Relaxed structures: Fm-3m LiF(100) on Fm-3m Li2S(111)

5 cells of LiF(100) on 3 of Li2S(111), with [001] along [10-1]; the film is strained by +4.9% and +0.9% in the plane and −1.5% along its normal. The learned potential PET-MAD placed the film on the substrate, for up to three pairs of terminations. DFT then relaxed up to 6 Å on each side of the interface, with the rest of the substrate held and the rest of the film rigid, and the same atoms of each slab alone.

The interface (45 F, 81 Li and 18 S atoms), relaxed in r2SCAN+rVV10:
144
Lattice="4.0021 0 0 -2.001 10.3977 0 0 0 50.4" pbc="T T F"
Li 0.004 0.002 7.415
Li 2.005 3.468 7.415
Li 0.004 6.934 7.415
S 2.005 1.157 8.075
S 0.004 4.623 8.075
S 2.005 8.089 8.075
Li 0.004 2.313 8.92
Li 2.005 5.779 8.92
Li 0.004 9.245 8.92
Li 2.002 1.155 10.531
Li 0.001 4.621 10.531
Li 2.002 8.086 10.531
S 0.001 2.311 11.359
S 2.002 5.777 11.359
S 0.001 9.242 11.359
Li 0 0 12.159
Li 2.001 3.466 12.159
Li 0 6.932 12.159
Li 0 2.311 13.793
Li 2.001 5.777 13.793
Li 0 9.242 13.793
S 0 0 14.61
S 2.001 3.466 14.61
S 0 6.932 14.61
Li 2.001 1.155 15.427
Li 0 4.621 15.427
Li 2.001 8.087 15.427
Li 0 0 17.061
Li 2.001 3.466 17.061
Li 0 6.932 17.061
S 2.001 1.155 17.878
S 0 4.621 17.878
S 2.001 8.087 17.878
Li 0 2.311 18.695
Li 2.001 5.777 18.695
Li 0 9.242 18.695
Li 2.001 1.155 20.328
Li 0 4.621 20.328
Li 2.001 8.087 20.328
S 0 2.303 21.14
S 2.001 5.774 21.124
S 0 9.238 21.164
Li 2 3.464 21.931
Li 0 6.931 21.952
Li 2 10.374 22.009
Li 2.001 5.736 23.536
Li -0.001 2.293 23.561
Li -0.001 9.223 23.667
S 2 3.486 24.379
S -0.001 6.852 24.404
S 2 10.381 24.487
Li 1.998 1.247 25.138
Li -0.002 4.558 25.185
Li 1.999 7.83 25.217
Li 2.001 4.007 27.044
F -0.002 4.207 27.071
Li 0 6.888 27.071
F 2 6.94 27.104
F 2 2.082 27.244
Li -0.001 2.134 27.363
F -0.001 8.746 27.46
Li 2.002 0.193 27.58
F -0.001 0.267 27.613
Li 2.003 8.81 27.554
Li -0.002 4.445 29.111
F 1.999 4.406 29.088
Li 2 6.497 29.119
F -0.002 6.481 29.155
Li 1.999 2.342 29.325
F -0.001 2.388 29.295
Li -0.001 8.55 29.372
F 2 8.572 29.404
Li -0.002 0.291 29.456
F 2 0.299 29.453
F -0.002 4.443 31.206
Li 1.999 4.446 31.214
Li -0.003 6.458 31.216
F 1.999 6.46 31.215
F -0.002 0.291 31.326
Li 1.999 0.27 31.323
Li -0.003 2.406 31.266
F 1.999 2.402 31.264
F -0.002 8.54 31.292
Li 1.999 8.522 31.296
Li -0.002 0.263 33.226
F 1.999 0.263 33.226
F -0.002 2.343 33.226
Li 1.999 2.343 33.226
Li -0.002 4.422 33.226
F 1.999 4.422 33.226
F -0.002 6.502 33.226
Li 1.999 6.502 33.226
Li -0.002 8.581 33.226
F 1.999 8.581 33.226
F -0.002 0.263 35.179
Li 1.999 0.263 35.179
Li -0.002 2.343 35.179
F 1.999 2.343 35.179
F -0.002 4.422 35.179
Li 1.999 4.422 35.179
Li -0.002 6.502 35.179
F 1.999 6.502 35.179
F -0.002 8.581 35.179
Li 1.999 8.581 35.179
Li -0.002 0.263 37.132
F 1.999 0.263 37.132
F -0.002 2.343 37.132
Li 1.999 2.343 37.132
Li -0.002 4.422 37.132
F 1.999 4.422 37.132
F -0.002 6.502 37.132
Li 1.999 6.502 37.132
Li -0.002 8.581 37.132
F 1.999 8.581 37.132
F -0.002 0.263 39.085
Li 1.999 0.263 39.085
Li -0.002 2.343 39.085
F 1.999 2.343 39.085
F -0.002 4.422 39.085
Li 1.999 4.422 39.085
Li -0.002 6.502 39.085
F 1.999 6.502 39.085
F -0.002 8.581 39.085
Li 1.999 8.581 39.085
F 2 0.262 41.041
F -0.001 2.341 41.041
F 2 4.421 41.041
F -0.001 6.5 41.041
F 2 8.58 41.041
Li 0.003 0.267 41.054
Li 2.004 2.346 41.054
Li 0.003 4.426 41.054
Li 2.004 6.505 41.054
Li 0.003 8.585 41.054
F 0.001 0.263 43.037
Li 2.001 0.262 42.959
Li 0 2.342 42.959
F 2.002 2.343 43.037
F 0.001 4.422 43.037
Li 2.001 4.421 42.959
Li 0 6.501 42.959
F 2.002 6.502 43.037
F 0.001 8.581 43.037
Li 2.001 8.58 42.959

The strained slab of Fm-3m LiF(100) alone (45 F and 45 Li atoms), relaxed in r2SCAN+rVV10:
90
Lattice="4.0021 0 0 -2.001 10.3977 0 0 0 28.8" pbc="T T F"
F -0.002 0.242 6.557
Li 1.999 0.238 6.616
Li -0.002 2.321 6.616
F 1.999 2.324 6.556
F -0.002 4.403 6.556
Li 1.999 4.399 6.615
Li -0.002 6.482 6.615
F 1.999 6.484 6.556
F -0.002 8.562 6.557
Li 1.999 8.559 6.617
Li -0.003 0.241 8.527
F 1.999 0.245 8.538
F -0.002 2.324 8.538
Li 1.998 2.319 8.525
Li -0.003 4.402 8.525
F 1.999 4.406 8.538
F -0.002 6.482 8.538
Li 1.998 6.476 8.525
Li -0.003 8.559 8.527
F 1.999 8.563 8.539
F -0.003 0.245 10.492
Li 1.997 0.243 10.494
Li -0.004 2.323 10.492
F 1.998 2.325 10.492
F -0.003 4.405 10.492
Li 1.997 4.402 10.493
Li -0.004 6.48 10.493
F 1.998 6.484 10.492
F -0.003 8.563 10.492
Li 1.997 8.56 10.493
Li -0.004 0.246 12.45
F 1.997 0.246 12.45
F -0.004 2.325 12.45
Li 1.997 2.325 12.45
Li -0.004 4.405 12.45
F 1.997 4.405 12.45
F -0.004 6.484 12.45
Li 1.997 6.484 12.45
Li -0.004 8.564 12.45
F 1.997 8.564 12.45
F -0.004 0.246 14.403
Li 1.997 0.246 14.403
Li -0.004 2.325 14.403
F 1.997 2.325 14.403
F -0.004 4.405 14.403
Li 1.997 4.405 14.403
Li -0.004 6.484 14.403
F 1.997 6.484 14.403
F -0.004 8.564 14.403
Li 1.997 8.564 14.403
Li -0.004 0.246 16.356
F 1.997 0.246 16.356
F -0.004 2.325 16.356
Li 1.997 2.325 16.356
Li -0.004 4.405 16.356
F 1.997 4.405 16.356
F -0.004 6.484 16.356
Li 1.997 6.484 16.356
Li -0.004 8.564 16.356
F 1.997 8.564 16.356
F -0.004 0.246 18.309
Li 1.997 0.246 18.309
Li -0.004 2.325 18.309
F 1.997 2.325 18.309
F -0.004 4.405 18.309
Li 1.997 4.405 18.309
Li -0.004 6.484 18.309
F 1.997 6.484 18.309
F -0.004 8.564 18.309
Li 1.997 8.564 18.309
Li 0.001 0.249 20.278
F 1.998 0.244 20.266
F -0.002 2.324 20.266
Li 2.002 2.329 20.278
Li 0.001 4.408 20.278
F 1.998 4.403 20.266
F -0.003 6.483 20.266
Li 2.002 6.488 20.278
Li 0.001 8.567 20.278
F 1.998 8.562 20.266
Li 2 0.245 22.183
Li -0.001 2.324 22.183
Li 2 4.404 22.183
Li -0.002 6.483 22.183
Li 1.999 8.563 22.183
F -0.001 0.246 22.262
F 2 2.325 22.262
F -0.001 4.405 22.262
F 2 6.484 22.262
F -0.001 8.564 22.262
